Relaxed structures from a DFT study of interstitial H in SnO2 (P42/mnm)

They can include metastable forms, forms that only their symmetry keeps from distorting, and reference structures, such as a clean host or a free molecule. Many lattices were held, and may come from another functional. Learned potentials proposed many of the starting structures, and made any amorphous part.

A supercell with the defect (1 H, 48 O and 24 Sn atoms, charge +1), relaxed in r2SCAN:
73
Lattice="0 0 -9.602 -9.5191 0 3.2007 4.7596 9.5191 0" pbc="T T T"
O -0.884 0.938 -8.024
Sn -2.381 2.367 -8.004
O 0.921 3.829 -8.004
O -0.893 5.702 -8.002
O 0.899 8.561 -8.019
Sn 2.318 7.073 -7.946
Sn -9.376 0.079 -6.402
O -3.281 1.424 -6.408
O -7.976 1.492 -6.401
O -1.486 3.305 -6.406
O -6.215 3.353 -6.402
Sn -0.018 4.731 -6.396
Sn -4.737 4.758 -6.401
O -3.279 6.193 -6.4
O 1.453 6.169 -6.36
O -1.479 8.09 -6.406
O 3.27 8.08 -6.422
Sn 0.002 9.517 -6.4
Sn 4.759 9.518 -6.406
O -0.911 0.929 -4.801
O -5.654 0.951 -4.799
Sn -7.099 2.415 -4.786
Sn -2.388 2.365 -4.799
O -3.857 3.814 -4.794
O 0.884 3.792 -4.799
O -5.654 5.744 -4.817
O -0.925 5.68 -4.804
Sn -2.367 7.134 -4.801
Sn 2.39 7.151 -4.802
O -3.86 8.56 -4.816
O 0.906 8.571 -4.803
O -8.04 1.438 -3.216
O -3.28 1.418 -3.192
O -6.231 3.346 -3.184
O -1.479 3.302 -3.198
Sn -0.025 4.74 -3.206
Sn -4.75 4.767 -3.196
O -3.285 6.199 -3.204
O 1.452 6.17 -3.241
O -1.472 8.08 -3.199
O 3.27 8.078 -3.181
Sn 0 9.514 -3.202
Sn 4.758 9.517 -3.196
Sn 2.316 7.075 -1.655
O -0.882 0.941 -1.578
O -5.669 0.951 -1.607
Sn -7.155 2.376 -1.602
Sn -2.382 2.369 -1.6
O -3.85 3.808 -1.592
O 0.916 3.835 -1.601
O -5.653 5.721 -1.601
O -0.9 5.706 -1.597
Sn -2.389 7.133 -1.604
O -3.865 8.571 -1.602
O 0.899 8.563 -1.583
Sn -4.83 0.003 0
O -3.223 1.322 -0.001
O -8.032 1.431 0.016
O -6.229 3.341 -0.017
O -1.48 3.307 0.001
Sn -0.01 4.747 0
Sn -4.756 4.773 -0.003
O -3.285 6.195 0.003
O 1.492 6.199 0
O -1.499 8.078 0.001
O 3.156 8.277 -0.001
H 2.538 9.047 -0.001
O -5.658 0.96 1.605
Sn -7.108 2.424 1.588
O -3.861 3.805 1.586
O -5.655 5.744 1.619
Sn -2.377 7.124 1.604
O -3.865 8.557 1.615

A supercell with the defect (1 H, 48 O and 24 Sn atoms, charge +1), relaxed in HSE06:
73
Lattice="0 0 -9.602 -9.5191 0 3.2007 4.7596 9.5191 0" pbc="T T T"
O -0.886 0.933 -8.024
Sn -2.382 2.368 -8.004
O 0.923 3.837 -8.004
O -0.898 5.693 -8.004
O 0.905 8.568 -8.017
Sn 2.316 7.071 -7.943
Sn -0.001 -0.001 -6.405
Sn -9.374 0.084 -6.401
O -3.285 1.432 -6.409
O -7.98 1.5 -6.402
O -6.21 3.343 -6.403
O -1.483 3.298 -6.406
Sn -0.019 4.73 -6.396
Sn -4.739 4.758 -6.401
O -3.287 6.203 -6.4
O 1.446 6.179 -6.361
O -1.474 8.08 -6.406
O 3.274 8.071 -6.421
Sn 0.002 9.517 -6.4
O -5.659 0.943 -4.8
O -0.915 0.922 -4.801
Sn -7.098 2.415 -4.786
Sn -2.389 2.365 -4.8
O -3.854 3.823 -4.794
O 0.889 3.801 -4.798
O -5.663 5.733 -4.817
O -0.93 5.672 -4.804
Sn -2.367 7.134 -4.8
Sn 2.39 7.151 -4.801
O -3.853 8.573 -4.816
O 0.911 8.58 -4.801
Sn -0.002 -0.001 -3.196
O -8.044 1.447 -3.214
O -3.285 1.428 -3.193
O -6.226 3.337 -3.186
O -1.477 3.295 -3.199
Sn -0.026 4.738 -3.206
Sn -4.75 4.767 -3.196
O -3.29 6.207 -3.204
O 1.447 6.179 -3.239
O -1.469 8.072 -3.199
O 3.274 8.07 -3.182
Sn -0.001 9.514 -3.202
Sn 2.315 7.073 -1.656
O -5.674 0.94 -1.607
O -0.885 0.935 -1.579
Sn -7.155 2.377 -1.602
Sn -2.382 2.37 -1.601
O -3.846 3.817 -1.592
O 0.919 3.841 -1.6
O -5.659 5.711 -1.602
O -0.905 5.696 -1.597
Sn -2.389 7.134 -1.603
O -3.861 8.58 -1.6
O 0.905 8.57 -1.584
Sn -4.829 0.001 -0.001
O -3.231 1.337 -0.001
O -8.036 1.44 0.014
O -6.224 3.332 -0.016
O -1.478 3.3 0
Sn -0.011 4.746 0
Sn -4.755 4.772 -0.004
O -3.29 6.204 0.004
O 1.49 6.209 0.001
O -1.493 8.069 0.002
O 3.16 8.272 0.001
H 2.541 9.035 0.001
O -5.662 0.95 1.603
Sn -7.108 2.423 1.586
O -3.856 3.815 1.587
O -5.663 5.734 1.617
Sn -2.378 7.124 1.604
O -3.858 8.569 1.617

A supercell with the defect (1 H, 48 O and 24 Sn atoms, charge +1), relaxed in PBEsol:
73
Lattice="0 0 -9.602 -9.5191 0 3.2007 4.7596 9.5191 0" pbc="T T T"
O -0.858 0.959 -8.021
Sn -2.379 2.363 -8.003
O 0.901 3.81 -8.006
O -0.871 5.719 -8.003
Sn 2.321 7.079 -7.951
O 0.873 8.542 -8.017
Sn -9.376 0.073 -6.402
O -3.26 1.405 -6.408
O -7.953 1.468 -6.402
O -1.505 3.323 -6.406
O -6.237 3.37 -6.402
Sn -0.016 4.731 -6.397
Sn -4.738 4.756 -6.401
O -3.256 6.17 -6.399
O 1.475 6.153 -6.363
O -1.502 8.109 -6.406
O 3.252 8.099 -6.422
Sn 0.002 9.516 -6.4
O -0.889 0.947 -4.8
O -5.633 0.967 -4.799
Sn -7.098 2.413 -4.787
Sn -2.386 2.365 -4.799
O -3.877 3.795 -4.794
O 0.864 3.774 -4.799
O -0.903 5.698 -4.804
O -5.633 5.763 -4.818
Sn -2.366 7.133 -4.8
Sn 2.392 7.152 -4.802
O -3.883 8.536 -4.816
O 0.886 8.552 -4.803
O -8.019 1.42 -3.215
O -3.259 1.399 -3.194
O -1.498 3.32 -3.198
O -6.251 3.363 -3.184
Sn -0.024 4.741 -3.205
Sn -4.75 4.765 -3.196
O -3.264 6.177 -3.205
O 1.475 6.154 -3.239
O -1.493 8.096 -3.198
O 3.253 8.096 -3.181
Sn -4.758 9.517 -3.205
Sn 0 9.512 -3.202
Sn 2.319 7.082 -1.651
O -5.644 0.973 -1.606
O -0.855 0.962 -1.582
Sn -7.156 2.376 -1.602
Sn -2.38 2.365 -1.601
O -3.872 3.784 -1.589
O 0.896 3.815 -1.6
O -5.631 5.739 -1.602
O -0.879 5.723 -1.596
Sn -2.391 7.129 -1.604
O 0.874 8.544 -1.585
O -3.883 8.552 -1.602
O -3.172 1.261 -0.001
O -8.008 1.411 0.015
O -1.503 3.321 0.001
O -6.251 3.36 -0.017
Sn -0.01 4.745 0
Sn -4.758 4.773 -0.002
O -3.264 6.173 0.004
O 1.513 6.183 -0.001
O -1.524 8.093 0.002
O 3.126 8.314 -0.001
H 2.507 9.116 -0.001
Sn -4.758 9.517 0.004
Sn -0.077 9.518 0
O -5.631 0.983 1.604
Sn -7.108 2.423 1.587
O -3.884 3.78 1.584
O -5.633 5.764 1.62
Sn -2.378 7.12 1.605
O -3.889 8.532 1.616

A supercell with the defect (1 H, 48 O and 24 Sn atoms, charge +1), relaxed in RPBE:
73
Lattice="0 0 -9.602 -9.5191 0 3.2007 4.7596 9.5191 0" pbc="T T T"
O -0.826 0.995 -8.022
Sn -2.381 2.362 -8.004
O 0.867 3.769 -8.007
O -0.833 5.76 -8.002
Sn 2.323 7.077 -7.951
O 0.842 8.507 -8.019
Sn -9.371 0.066 -6.401
O -7.911 1.425 -6.402
O -3.224 1.365 -6.407
O -6.273 3.411 -6.402
O -1.539 3.361 -6.407
Sn -0.015 4.73 -6.398
Sn -4.737 4.757 -6.402
O -3.218 6.13 -6.398
O 1.514 6.111 -6.362
O -1.537 8.15 -6.407
O 3.22 8.135 -6.423
Sn 0.004 9.515 -6.401
O -5.595 1.005 -4.798
O -0.855 0.984 -4.8
Sn -7.096 2.414 -4.787
Sn -2.385 2.365 -4.799
O 0.827 3.732 -4.798
O -3.912 3.756 -4.794
O -0.866 5.737 -4.805
O -5.6 5.798 -4.817
Sn -2.364 7.135 -4.8
Sn 2.394 7.151 -4.802
O -3.918 8.496 -4.815
O 0.851 8.51 -4.803
O -7.986 1.382 -3.217
O -3.222 1.359 -3.194
O -6.286 3.401 -3.182
O -1.533 3.358 -3.197
Sn -0.023 4.741 -3.205
Sn -4.75 4.765 -3.197
O -3.228 6.138 -3.206
O 1.513 6.112 -3.24
O -1.526 8.134 -3.196
O 3.221 8.133 -3.18
Sn -4.758 9.517 -3.205
Sn 0.002 9.511 -3.202
Sn 2.322 7.079 -1.651
O -5.608 1.012 -1.608
O -0.822 0.999 -1.58
Sn -7.157 2.374 -1.602
Sn -2.381 2.364 -1.601
O -3.906 3.746 -1.59
O 0.861 3.775 -1.599
O -5.593 5.778 -1.602
O -0.843 5.762 -1.596
Sn -2.392 7.128 -1.604
O -3.917 8.514 -1.602
O 0.845 8.51 -1.583
Sn -4.84 0.002 -0.001
O -3.154 1.238 -0.001
O -7.973 1.371 0.017
O -6.288 3.399 -0.019
O -1.537 3.358 0.001
Sn -0.011 4.746 0
Sn -4.758 4.771 -0.002
O -3.226 6.131 0.004
O 1.545 6.148 -0.001
O -1.561 8.132 0.002
O 3.118 8.329 0
H 2.508 9.123 0
Sn -4.758 9.517 0.005
O -5.593 1.024 1.604
Sn -7.108 2.424 1.588
O -3.918 3.742 1.585
O -5.6 5.8 1.619
Sn -2.378 7.12 1.605
O -3.926 8.49 1.616
